Relaxed structures from a DFT study of a Ge dangling bond (backed by two Si and one Ge) near the interface of SiO2 on relaxed Si0.5Ge0.5(001)

They can include metastable forms and reference structures, such as a clean host or a free molecule. Learned potentials proposed many of the starting structures, and made any amorphous part.

A reaction's end (Ge47H5O72Si89, net moment 1 μB), relaxed in r2SCAN:
213
Lattice="11.1006 0 0 0 11.1006 0 0.0499 0.6202 30.3851" pbc="T T T"
O 10.362 5.536 0.072
O 10.966 0.372 0.327
O 5.407 9.22 0.41
O 3.558 11.043 0.429
Ge 6.664 1.177 0.526
Ge 1.635 7.275 0.467
Si 4.689 4.784 0.702
Si 6.61 6.303 0.725
Si 0.961 1.498 0.799
Si 9.937 10.284 0.81
Si 9.492 4.446 0.906
H 3.07 8.742 1.166
Si 5.887 8.313 1.699
Si 2.721 0.371 1.817
H 3.337 8.974 1.842
Ge 5.64 2.941 1.918
Si 2.857 5.742 1.885
Ge 0.109 8.57 1.924
Si 8.244 0.173 2.052
Ge 10.97 3.054 2.11
Si 8.183 5.662 2.327
Ge 4.27 7.164 3.246
Ge 4.139 1.605 3.298
Si 1.458 4.384 3.32
Si 6.991 9.749 3.304
Si 1.535 9.923 3.297
Ge 9.728 7.183 3.358
Ge 9.604 1.579 3.466
Si 6.942 4.169 3.558
Ge 5.535 11.182 4.647
Ge 0.034 0.125 4.704
Si 2.789 2.991 4.72
Ge 0.036 5.724 4.723
Si 2.867 8.537 4.692
Ge 5.518 5.659 4.761
Si 8.368 8.526 4.777
Si 8.332 2.921 4.932
Ge 1.433 1.56 6.102
Ge 1.468 7.134 6.093
Ge 6.995 7.076 6.118
Si 4.164 9.88 6.121
Si 9.727 9.886 6.141
Ge 6.935 1.46 6.159
Si 4.113 4.328 6.16
Si 9.74 4.351 6.163
Ge 5.549 2.945 7.518
Ge 0.045 2.971 7.523
Si 2.766 5.699 7.52
Si 8.351 5.688 7.528
Ge 0.044 8.524 7.517
Ge 5.585 8.523 7.498
Si 2.795 11.239 7.498
Si 8.348 11.209 7.535
Ge 4.137 1.542 8.916
Ge 9.713 1.545 8.896
Si 1.431 4.334 8.918
Si 6.99 4.309 8.899
Ge 4.155 7.106 8.883
Ge 9.707 7.104 8.907
Si 1.449 9.885 8.913
Si 6.986 9.867 8.912
Si 2.796 2.977 10.291
Si 8.362 2.954 10.281
Ge 5.562 5.682 10.27
Ge 11.102 5.667 10.299
Si 2.807 8.508 10.29
Si 8.328 8.512 10.285
Ge 0.034 11.243 10.306
Ge 5.583 11.242 10.301
Si 9.687 9.869 11.649
Ge 1.451 1.587 11.704
Ge 7.009 1.573 11.699
Si 4.153 4.332 11.673
Si 9.698 4.299 11.693
Ge 1.439 7.067 11.672
Ge 6.965 7.099 11.675
Si 4.174 9.87 11.67
Si 8.314 5.663 13.036
Ge 11.073 8.474 12.998
Si 2.847 11.256 13.038
Ge 0.033 2.995 13.123
Ge 5.604 3.041 13.067
Si 2.775 5.638 13.087
Ge 5.542 8.498 13.089
Si 8.371 11.233 13.066
Si 1.392 9.877 14.276
Ge 4.258 1.574 14.432
Ge 9.708 6.994 14.417
Si 7.026 9.837 14.423
Ge 9.705 1.569 14.482
Si 6.94 4.442 14.52
Ge 4.076 7.081 14.473
Si 1.455 4.311 14.575
Si 2.626 8.513 15.731
Si 8.322 3.03 15.812
Si 8.383 8.452 15.775
Ge 0.08 11.208 15.781
Ge 5.711 11.233 15.82
Si 2.825 2.858 15.906
Ge 0.053 5.734 15.973
Ge 5.514 5.832 15.97
Ge 3.746 10.245 16.874
Si 2.007 0.838 16.983
Si 10.189 9.395 16.956
Si 0.836 7.749 17.095
Si 7.131 1.556 17.159
Ge 9.817 4.153 17.338
Si 4.22 4.256 17.256
Si 6.952 7.31 17.278
H 10.808 3.081 17.815
O 8.367 0.91 18.064
O 7.629 6.189 18.238
O 6.378 8.454 18.324
H 3.936 9.861 18.334
Si 5.494 2.628 18.421
O 3.271 5.071 18.373
O 9.786 9.819 18.503
O 1.823 0.735 18.645
O 1.057 7.656 18.745
O 4.324 1.55 18.835
Si 8.8 5.457 19.074
Si 8.907 10.989 19.193
O 0.869 5.192 19.539
Si 2.882 1.546 19.569
O 2.216 3 19.629
Si 2.352 4.58 19.62
O 9.829 6.608 19.6
O 6.176 3.104 19.815
Si 0.328 6.692 19.823
Si 6.547 9.091 19.805
O 7.58 10.329 19.854
O 9.85 0.659 20.281
O 5.101 9.614 20.346
O 8.109 4.773 20.382
Si 6.67 4.208 20.87
O 5.546 5.372 20.913
O 7.067 7.971 20.876
O 2.962 4.996 21.049
O 3.144 1.022 21.059
O 3.881 7.413 21.101
O 0.663 7.153 21.33
Si 4.177 5.896 21.576
Si 4.307 8.898 21.575
Si 10.395 11.385 21.767
O 3.007 9.721 22.038
O 9.892 9.869 21.988
O 0.893 11.393 22.047
Si 2.493 11.249 22.24
O 6.814 3.471 22.288
Si 6.829 7.952 22.483
O 9.71 1.262 22.843
O 5.408 8.704 22.774
Si 0.528 6.906 22.917
O 6.827 6.439 23.035
O 4.184 5.785 23.19
O 11.002 5.461 23.27
O 7.993 8.681 23.287
Si 9.528 9.108 23.355
O 1.955 7.069 23.641
O 10.605 7.952 23.574
O 3.036 0.64 23.682
Si 6.493 3.049 23.809
O 5.081 2.287 23.932
O 9.662 3.492 24.109
Si 9.201 1.972 24.195
O 7.591 1.963 24.285
Si 3.191 6.325 24.354
Si 10.058 4.982 24.492
Si 7.136 5.918 24.543
O 9.595 10.054 24.627
Si 3.984 1.421 24.741
O 6.543 4.414 24.7
O 8.74 5.893 24.695
O 2.713 5.062 25.224
O 3.933 7.393 25.306
O 9.794 1.308 25.549
O 3.051 2.474 25.526
O 6.508 6.973 25.607
O 4.672 11.535 25.841
O 10.855 5.012 25.889
Si 10.15 10.866 25.866
O 0.653 10.679 26.016
Si 3.119 3.901 26.26
Si 5.173 7.573 26.33
O 5.247 9.133 26.765
O 4.564 4.179 26.924
Si 4.493 10.533 27.117
O 9.461 10.288 27.216
O 2.903 10.286 27.315
Si 1.435 10.913 27.42
O 2.107 3.88 27.493
Si 10.575 4.996 27.471
O 1.381 1.385 27.728
O 4.947 6.686 27.666
O 9.071 5.505 27.805
O 10.777 3.492 28.076
Si 5.124 5.131 28.1
O 0.525 6.039 28.146
Si 1.164 2.867 28.297
O 6.668 4.679 28.259
O 5.02 11.155 28.535
Si 10.138 9.71 28.567
O 0.609 10.15 28.586
O 10.162 8.108 28.7
Si 7.946 5.362 28.956
Si 0.101 7.032 29.354
O 4.378 4.96 29.528
O 7.432 6.771 29.622
H 7.445 2.298 29.677
O 9.324 10.329 29.811
O 1.572 2.876 29.851
O 8.543 4.413 30.148
Si 5.07 11.294 30.175

A reaction's end (Ge47H5O72Si89, net moment 1 μB), relaxed in r2SCAN:
213
Lattice="11.1006 0 0 0 11.1006 0 0.0499 0.6202 30.3851" pbc="T T T"
O 10.537 5.523 0.192
O 10.977 0.344 0.35
Ge 6.846 1.208 0.501
Ge 1.735 7.339 0.524
O 5.241 9.387 0.466
Si 4.725 4.79 0.709
Si 6.601 6.379 0.717
Si 0.987 1.458 0.783
Si 9.958 10.26 0.846
Si 9.551 4.458 0.922
Si 2.972 0.394 1.445
Si 5.796 8.405 1.674
H 2.907 10.042 1.786
Ge 5.69 2.929 1.895
Si 2.877 5.736 1.901
Ge 0.126 8.562 1.967
Si 8.283 0.155 2.1
Ge 10.993 3.002 2.136
Si 8.184 5.686 2.305
Ge 4.134 1.56 3.215
Ge 4.215 7.234 3.229
Si 1.455 4.385 3.315
Si 6.967 9.753 3.306
Ge 9.72 7.181 3.366
Ge 9.592 1.59 3.51
Si 6.926 4.207 3.541
Si 1.312 9.848 3.563
Ge 5.511 11.186 4.633
Si 2.79 2.962 4.665
Ge 0.023 5.716 4.727
Ge 5.485 5.704 4.732
Si 2.829 8.537 4.752
Si 8.345 8.524 4.777
Ge 11.02 0.151 4.854
Si 8.294 2.951 4.934
Ge 1.438 1.574 6.115
Si 4.092 4.324 6.121
Ge 1.436 7.114 6.128
Ge 6.974 7.075 6.119
Si 4.153 9.893 6.134
Ge 6.902 1.47 6.154
Si 9.723 4.353 6.17
Si 9.636 9.87 6.221
Ge 0.033 2.976 7.529
Ge 5.523 2.959 7.508
Si 2.748 5.671 7.523
Si 8.332 5.69 7.532
Ge 0.012 8.518 7.54
Ge 5.569 8.524 7.504
Si 2.781 11.244 7.512
Si 8.278 11.219 7.575
Ge 9.693 1.547 8.897
Ge 4.119 1.555 8.921
Si 1.408 4.331 8.934
Si 6.968 4.31 8.898
Ge 4.133 7.097 8.876
Ge 9.677 7.101 8.925
Si 1.428 9.887 8.918
Si 6.938 9.87 8.945
Si 2.775 2.977 10.301
Si 8.343 2.957 10.281
Ge 5.543 5.683 10.27
Ge 11.08 5.668 10.309
Si 2.787 8.502 10.288
Si 8.302 8.516 10.296
Ge 11.113 11.245 10.309
Ge 5.546 11.251 10.32
Ge 1.432 1.584 11.709
Ge 6.992 1.575 11.701
Si 4.136 4.334 11.674
Si 9.678 4.298 11.698
Ge 1.42 7.069 11.674
Ge 6.942 7.098 11.681
Si 4.145 9.867 11.677
Si 9.668 9.87 11.652
Si 8.296 5.665 13.039
Ge 11.054 8.476 12.999
Si 2.822 11.252 13.044
Ge 5.587 3.043 13.067
Ge 11.116 2.994 13.124
Si 2.759 5.639 13.086
Ge 5.522 8.5 13.092
Si 8.353 11.235 13.066
Si 1.37 9.876 14.28
Ge 4.244 1.571 14.428
Ge 9.691 6.998 14.417
Si 7.011 9.837 14.423
Ge 9.689 1.567 14.48
Si 6.924 4.443 14.518
Ge 4.059 7.079 14.473
Si 1.442 4.312 14.571
Si 2.611 8.513 15.728
Si 8.308 3.029 15.805
Si 8.371 8.458 15.778
Ge 0.061 11.208 15.783
Ge 5.7 11.233 15.821
Si 2.814 2.857 15.899
Ge 0.04 5.736 15.964
Ge 5.502 5.833 15.967
Ge 3.733 10.244 16.868
Si 1.993 0.837 16.973
Si 10.175 9.401 16.967
Si 0.822 7.751 17.088
Si 7.127 1.554 17.157
Si 4.216 4.249 17.245
Ge 9.808 4.151 17.322
Si 6.938 7.314 17.274
H 10.798 3.08 17.8
O 8.366 0.92 18.068
O 7.621 6.193 18.228
O 6.362 8.454 18.323
H 3.917 9.86 18.33
Si 5.487 2.618 18.414
O 3.266 5.065 18.358
O 9.781 9.832 18.516
O 1.809 0.73 18.635
O 1.056 7.644 18.735
O 4.316 1.536 18.814
Si 8.793 5.453 19.054
Si 8.895 10.999 19.204
O 0.858 5.168 19.499
Si 2.877 1.532 19.554
O 2.221 2.989 19.621
Si 2.345 4.569 19.599
O 9.826 6.6 19.584
O 6.164 3.081 19.816
Si 0.326 6.668 19.8
Si 6.532 9.097 19.802
O 7.561 10.338 19.847
O 9.818 0.666 20.311
O 5.086 9.617 20.345
O 8.105 4.76 20.356
Si 6.671 4.194 20.855
O 5.543 5.353 20.897
O 7.061 7.984 20.875
O 3.144 0.999 21.039
O 2.949 5 21.024
O 3.886 7.407 21.088
O 0.682 7.101 21.307
Si 4.174 5.886 21.553
Si 4.296 8.894 21.571
Si 10.382 11.385 21.789
O 2.989 9.707 22.035
O 9.896 9.862 22.002
O 0.885 11.398 22.034
Si 2.482 11.24 22.224
O 6.852 3.464 22.273
Si 6.82 7.964 22.482
O 5.394 8.707 22.772
O 9.718 1.252 22.891
Si 0.511 6.829 22.885
O 6.824 6.444 23.013
O 10.981 5.381 23.225
O 4.18 5.763 23.164
O 7.977 8.704 23.294
Si 9.531 9.066 23.349
O 10.555 7.857 23.509
O 1.921 6.993 23.642
O 3.022 0.646 23.66
Si 6.499 3.04 23.787
O 5.089 2.266 23.87
Si 9.222 1.938 24.264
O 7.61 1.991 24.306
O 9.777 3.428 24.294
Si 3.182 6.271 24.336
Si 10.082 4.972 24.508
Si 7.12 5.895 24.513
Si 4.01 1.396 24.7
O 6.493 4.407 24.67
O 8.719 5.822 24.656
O 9.684 9.952 24.652
O 2.757 4.99 25.206
O 3.913 7.351 25.28
O 9.761 1.202 25.599
O 3.114 2.419 25.565
O 6.502 6.946 25.584
O 4.737 11.482 25.74
O 10.897 5.206 25.879
Si 10.197 10.78 25.896
O 0.708 10.652 26.049
Si 3.163 3.859 26.275
Si 5.159 7.539 26.294
O 5.232 9.099 26.703
O 4.601 4.149 26.952
Si 4.576 10.538 27.056
O 9.52 10.182 27.241
O 2.987 10.423 27.385
O 2.132 3.865 27.49
Si 10.607 5.109 27.459
Si 1.472 10.941 27.456
O 4.935 6.676 27.644
O 1.292 1.407 27.746
O 9.106 5.636 27.796
O 10.761 3.57 27.985
Si 5.151 5.135 28.105
O 0.59 6.066 28.204
Si 1.119 2.908 28.277
O 6.712 4.738 28.26
O 5.295 11.129 28.396
Si 10.198 9.682 28.62
O 0.669 10.137 28.615
O 10.227 8.091 28.833
Si 7.981 5.459 28.943
Si 0.214 7.041 29.447
O 4.407 4.976 29.534
O 7.436 6.851 29.619
H 7.736 2.377 29.747
O 1.46 2.942 29.846
O 9.354 10.328 29.834
Si 5.257 11.414 30.009
O 8.616 4.513 30.112
O 3.843 1.044 30.376
H 2.817 8.951 30.379

A reaction's end (Ge47H5O72Si89, net moment 1 μB), relaxed in r2SCAN:
213
Lattice="11.1006 0 0 0 11.1006 0 0.0499 0.6202 30.3851" pbc="T T T"
O 10.4 5.548 0.126
O 10.955 0.381 0.319
O 5.345 9.172 0.414
O 3.509 10.948 0.448
Ge 6.623 1.152 0.529
Ge 1.686 7.338 0.491
Si 4.689 4.784 0.702
Si 6.611 6.297 0.742
Si 0.962 1.487 0.812
Si 9.931 10.289 0.801
Si 9.507 4.445 0.919
Si 5.845 8.299 1.713
Si 2.7 0.32 1.83
Ge 5.617 2.93 1.919
Si 2.855 5.75 1.88
Ge 0.104 8.577 1.923
Si 8.229 0.164 2.043
Ge 10.971 3.044 2.12
Si 8.183 5.649 2.335
Ge 4.234 7.183 3.239
Ge 4.119 1.587 3.293
Si 1.453 4.386 3.318
Si 6.976 9.742 3.298
Si 1.526 9.899 3.308
Ge 9.722 7.178 3.357
Ge 9.591 1.571 3.462
Si 6.923 4.164 3.556
Ge 5.53 11.18 4.645
Ge 0.031 0.125 4.702
Si 2.783 2.99 4.714
Ge 0.031 5.723 4.723
Ge 5.503 5.675 4.746
Si 2.855 8.534 4.701
Si 8.362 8.527 4.771
Si 8.32 2.919 4.928
Ge 1.427 1.563 6.1
Si 4.109 4.331 6.149
Ge 1.461 7.129 6.099
Ge 6.988 7.076 6.111
Si 4.159 9.88 6.12
Si 9.723 9.884 6.137
Ge 6.928 1.457 6.159
Si 9.731 4.348 6.158
Ge 5.544 2.949 7.511
Ge 0.037 2.971 7.52
Si 2.762 5.694 7.519
Si 8.344 5.687 7.522
Ge 0.038 8.524 7.516
Ge 5.58 8.522 7.495
Si 2.789 11.24 7.495
Si 8.345 11.207 7.531
Ge 4.133 1.545 8.911
Ge 9.708 1.543 8.894
Si 1.425 4.331 8.916
Si 6.985 4.309 8.896
Ge 4.151 7.104 8.88
Ge 9.7 7.103 8.903
Si 1.444 9.885 8.91
Si 6.982 9.866 8.909
Si 2.792 2.976 10.289
Si 8.358 2.954 10.278
Ge 5.559 5.681 10.268
Ge 11.097 5.667 10.295
Si 2.803 8.507 10.286
Si 8.324 8.511 10.282
Ge 0.031 11.243 10.304
Ge 5.58 11.243 10.295
Si 9.685 9.868 11.646
Ge 1.449 1.586 11.702
Ge 7.006 1.573 11.695
Si 4.15 4.332 11.669
Si 9.695 4.299 11.69
Ge 1.435 7.067 11.667
Ge 6.962 7.098 11.674
Si 4.172 9.87 11.665
Si 8.313 5.663 13.033
Ge 11.071 8.474 12.995
Si 2.845 11.255 13.035
Ge 0.031 2.995 13.119
Ge 5.601 3.04 13.063
Si 2.773 5.638 13.083
Ge 5.54 8.499 13.086
Si 8.369 11.232 13.062
Si 1.391 9.877 14.274
Ge 4.257 1.573 14.429
Ge 9.707 6.995 14.415
Si 7.026 9.837 14.421
Ge 9.705 1.567 14.478
Si 6.939 4.442 14.515
Ge 4.074 7.081 14.469
Si 1.454 4.311 14.571
Si 2.625 8.513 15.728
Si 8.321 3.028 15.805
Si 8.384 8.454 15.775
Ge 0.081 11.208 15.779
Ge 5.712 11.234 15.819
Si 2.825 2.857 15.902
Ge 0.052 5.734 15.968
Ge 5.514 5.833 15.965
Ge 3.747 10.244 16.871
Si 2.008 0.837 16.982
Si 10.19 9.398 16.959
Si 0.836 7.749 17.092
Si 7.135 1.556 17.158
Si 4.222 4.255 17.248
Ge 9.817 4.151 17.33
Si 6.952 7.311 17.276
H 10.808 3.08 17.807
O 8.37 0.915 18.065
O 7.627 6.186 18.232
O 6.381 8.454 18.324
H 3.937 9.858 18.331
Si 5.496 2.627 18.416
O 3.275 5.072 18.364
O 9.793 9.828 18.506
O 1.827 0.735 18.644
O 1.06 7.65 18.742
O 4.329 1.543 18.826
Si 8.799 5.452 19.066
Si 8.911 10.995 19.197
O 0.87 5.181 19.52
Si 2.89 1.543 19.565
O 2.229 2.998 19.624
Si 2.357 4.579 19.61
O 9.831 6.603 19.588
O 6.169 3.107 19.813
Si 0.329 6.679 19.813
Si 6.551 9.092 19.805
O 7.583 10.331 19.852
O 9.848 0.669 20.288
O 5.105 9.615 20.348
O 8.11 4.769 20.374
Si 6.667 4.214 20.863
O 5.55 5.384 20.9
O 7.075 7.974 20.875
O 2.963 5.004 21.037
O 3.156 1.022 21.056
O 3.883 7.418 21.111
O 0.666 7.124 21.322
Si 4.18 5.897 21.571
Si 4.314 8.903 21.581
Si 10.402 11.394 21.772
O 3.016 9.728 22.046
O 9.908 9.873 21.984
O 0.902 11.404 22.043
Si 2.501 11.257 22.241
O 6.804 3.484 22.284
Si 6.84 7.957 22.483
O 5.419 8.709 22.775
O 9.723 1.265 22.858
Si 0.541 6.886 22.91
O 6.842 6.445 23.037
O 4.194 5.764 23.184
O 11.025 5.444 23.292
O 8.006 8.69 23.283
Si 9.546 9.102 23.346
O 1.976 7.059 23.615
O 10.612 7.935 23.55
O 3.039 0.651 23.683
Si 6.49 3.061 23.806
O 5.078 2.302 23.94
Si 9.198 1.971 24.208
O 9.685 3.484 24.157
O 7.588 1.972 24.268
Si 3.206 6.32 24.346
Si 10.078 4.981 24.519
Si 7.154 5.924 24.545
O 9.635 10.039 24.621
Si 3.983 1.43 24.746
O 6.554 4.422 24.701
O 8.757 5.891 24.701
O 2.723 5.072 25.236
O 3.959 7.394 25.281
O 3.049 2.481 25.533
O 9.748 1.29 25.571
O 6.53 6.981 25.609
O 4.672 11.543 25.846
O 10.871 5.032 25.919
Si 10.147 10.857 25.872
H 1.12 8.197 25.995
O 0.655 10.733 26.021
Si 3.128 3.907 26.269
Si 5.186 7.576 26.32
H 1.038 7.627 26.463
O 5.252 9.137 26.756
O 4.579 4.177 26.926
Si 4.488 10.529 27.112
O 9.469 10.242 27.209
O 2.899 10.276 27.298
Si 1.442 10.925 27.427
O 2.126 3.888 27.511
Si 10.593 4.999 27.503
O 4.952 6.688 27.654
O 1.421 1.391 27.76
O 9.088 5.514 27.825
O 10.796 3.488 28.093
Si 5.136 5.137 28.099
O 0.545 6.022 28.203
Si 1.188 2.873 28.32
O 6.68 4.69 28.264
O 4.999 11.137 28.543
Si 10.149 9.694 28.571
O 0.612 10.157 28.585
O 10.188 8.097 28.738
Si 7.956 5.372 28.969
Si 0.14 7.038 29.403
O 4.384 4.971 29.524
O 7.436 6.777 29.638
H 7.386 2.282 29.669
O 9.325 10.329 29.802
O 1.592 2.879 29.877
O 8.561 4.42 30.154
Si 5.028 11.251 30.184

A reaction's end (Ge47H5O72Si89, net moment 1 μB), relaxed in r2SCAN:
213
Lattice="11.1006 0 0 0 11.1006 0 0.0499 0.6202 30.3851" pbc="T T T"
O 10.402 5.548 0.126
O 10.955 0.382 0.319
O 5.344 9.173 0.414
O 3.51 10.95 0.447
Ge 6.624 1.152 0.529
Ge 1.686 7.338 0.491
Si 4.69 4.785 0.702
Si 6.612 6.298 0.741
Si 0.962 1.488 0.812
Si 9.931 10.289 0.801
Si 9.508 4.446 0.92
Si 5.844 8.299 1.713
Si 2.7 0.321 1.83
Ge 5.616 2.931 1.919
Si 2.856 5.75 1.88
Ge 0.104 8.577 1.923
Si 8.229 0.164 2.044
Ge 10.97 3.044 2.12
Si 8.183 5.649 2.334
Ge 4.234 7.183 3.239
Ge 4.119 1.588 3.294
Si 1.452 4.387 3.318
Si 6.976 9.742 3.298
Si 1.525 9.899 3.308
Ge 9.722 7.178 3.357
Ge 9.59 1.571 3.463
Si 6.923 4.164 3.555
Ge 5.529 11.18 4.645
Ge 0.031 0.125 4.702
Si 2.783 2.991 4.714
Ge 0.031 5.723 4.723
Ge 5.503 5.675 4.746
Si 2.854 8.534 4.702
Si 8.361 8.527 4.771
Si 8.319 2.919 4.929
Ge 1.426 1.563 6.1
Si 4.109 4.332 6.149
Ge 1.46 7.129 6.099
Ge 6.988 7.076 6.111
Si 4.159 9.881 6.12
Si 9.723 9.885 6.137
Ge 6.927 1.457 6.159
Si 9.731 4.348 6.158
Ge 5.543 2.949 7.511
Ge 0.036 2.971 7.52
Si 2.761 5.694 7.52
Si 8.343 5.687 7.523
Ge 0.037 8.523 7.517
Ge 5.58 8.522 7.495
Si 2.788 11.24 7.495
Si 8.344 11.207 7.531
Ge 4.132 1.545 8.911
Ge 9.707 1.543 8.894
Si 1.425 4.332 8.916
Si 6.984 4.308 8.896
Ge 4.15 7.104 8.88
Ge 9.699 7.103 8.904
Si 1.443 9.885 8.91
Si 6.982 9.866 8.909
Si 2.791 2.976 10.289
Si 8.357 2.954 10.278
Ge 5.558 5.681 10.268
Ge 11.096 5.667 10.295
Si 2.803 8.507 10.287
Si 8.323 8.511 10.283
Ge 0.03 11.243 10.304
Ge 5.579 11.243 10.295
Si 9.684 9.868 11.646
Ge 1.449 1.586 11.702
Ge 7.005 1.573 11.696
Si 4.149 4.332 11.67
Si 9.695 4.298 11.69
Ge 1.435 7.067 11.668
Ge 6.961 7.098 11.674
Si 4.171 9.87 11.665
Si 8.312 5.663 13.034
Ge 11.07 8.474 12.995
Si 2.845 11.255 13.035
Ge 0.03 2.995 13.119
Ge 5.6 3.04 13.064
Si 2.772 5.637 13.083
Ge 5.54 8.499 13.086
Si 8.368 11.232 13.062
Si 1.391 9.877 14.274
Ge 4.257 1.572 14.429
Ge 9.706 6.995 14.415
Si 7.025 9.837 14.421
Ge 9.704 1.567 14.478
Si 6.938 4.442 14.515
Ge 4.074 7.08 14.469
Si 1.453 4.311 14.571
Si 2.625 8.512 15.728
Si 8.321 3.028 15.805
Si 8.384 8.454 15.775
Ge 0.081 11.208 15.779
Ge 5.712 11.234 15.82
Si 2.824 2.857 15.902
Ge 0.052 5.734 15.968
Ge 5.514 5.832 15.965
Ge 3.747 10.243 16.871
Si 2.008 0.837 16.982
Si 10.19 9.398 16.959
Si 0.836 7.749 17.092
Si 7.135 1.556 17.158
Si 4.222 4.254 17.248
Ge 9.817 4.15 17.329
Si 6.952 7.311 17.276
H 10.809 3.079 17.806
O 8.371 0.915 18.065
O 7.628 6.186 18.232
O 6.381 8.454 18.324
H 3.936 9.857 18.332
Si 5.496 2.627 18.416
O 3.276 5.072 18.363
O 9.794 9.828 18.506
O 1.827 0.734 18.645
O 1.06 7.649 18.741
O 4.33 1.542 18.826
Si 8.799 5.452 19.065
Si 8.911 10.995 19.197
O 0.871 5.18 19.52
Si 2.891 1.542 19.565
O 2.231 2.998 19.624
Si 2.358 4.579 19.609
O 9.831 6.602 19.588
O 6.168 3.107 19.813
Si 0.33 6.678 19.812
Si 6.552 9.093 19.805
O 7.584 10.331 19.852
O 9.848 0.668 20.289
O 5.105 9.615 20.348
O 8.111 4.768 20.373
Si 6.667 4.214 20.862
O 5.551 5.384 20.9
O 7.075 7.974 20.875
O 2.964 5.004 21.037
O 3.157 1.022 21.056
O 3.883 7.418 21.11
O 0.668 7.123 21.322
Si 4.181 5.898 21.57
Si 4.314 8.903 21.58
Si 10.403 11.393 21.772
O 3.017 9.728 22.046
O 9.91 9.872 21.984
O 0.902 11.406 22.043
Si 2.502 11.257 22.241
O 6.804 3.484 22.284
Si 6.841 7.957 22.482
O 5.419 8.708 22.775
O 9.723 1.264 22.859
Si 0.541 6.884 22.91
O 6.844 6.445 23.036
O 4.195 5.765 23.183
O 11.025 5.442 23.292
O 8.007 8.691 23.282
Si 9.547 9.101 23.345
O 10.612 7.932 23.549
O 1.976 7.058 23.615
O 3.04 0.651 23.683
Si 6.49 3.061 23.806
O 5.078 2.302 23.939
Si 9.198 1.97 24.209
O 9.686 3.483 24.159
O 7.588 1.973 24.269
Si 3.207 6.319 24.346
Si 10.079 4.98 24.52
Si 7.155 5.924 24.544
O 9.637 10.036 24.621
Si 3.984 1.43 24.747
O 6.553 4.423 24.701
O 8.757 5.89 24.701
O 2.725 5.071 25.236
O 3.959 7.394 25.281
O 3.05 2.48 25.534
O 9.746 1.288 25.572
O 6.531 6.981 25.609
O 4.673 11.543 25.846
O 10.874 5.034 25.919
Si 10.148 10.856 25.872
H 1.132 8.193 25.989
O 0.656 10.733 26.022
Si 3.129 3.906 26.27
Si 5.187 7.576 26.319
H 1.047 7.628 26.464
O 5.253 9.136 26.756
O 4.58 4.176 26.927
Si 4.489 10.529 27.113
O 9.47 10.24 27.209
O 2.9 10.276 27.299
Si 1.443 10.925 27.428
O 2.127 3.888 27.512
Si 10.594 4.999 27.502
O 4.953 6.688 27.654
O 1.423 1.391 27.763
O 9.09 5.514 27.825
O 10.797 3.488 28.091
Si 5.137 5.136 28.099
O 0.547 6.021 28.204
Si 1.189 2.873 28.321
O 6.681 4.691 28.264
O 5 11.138 28.544
Si 10.15 9.693 28.571
O 0.613 10.156 28.585
O 10.19 8.096 28.738
Si 7.957 5.372 28.968
Si 0.141 7.038 29.403
O 4.385 4.971 29.524
O 7.437 6.778 29.637
H 7.386 2.283 29.67
O 9.325 10.327 29.802
O 1.591 2.881 29.879
O 8.562 4.421 30.154
Si 5.028 11.251 30.185
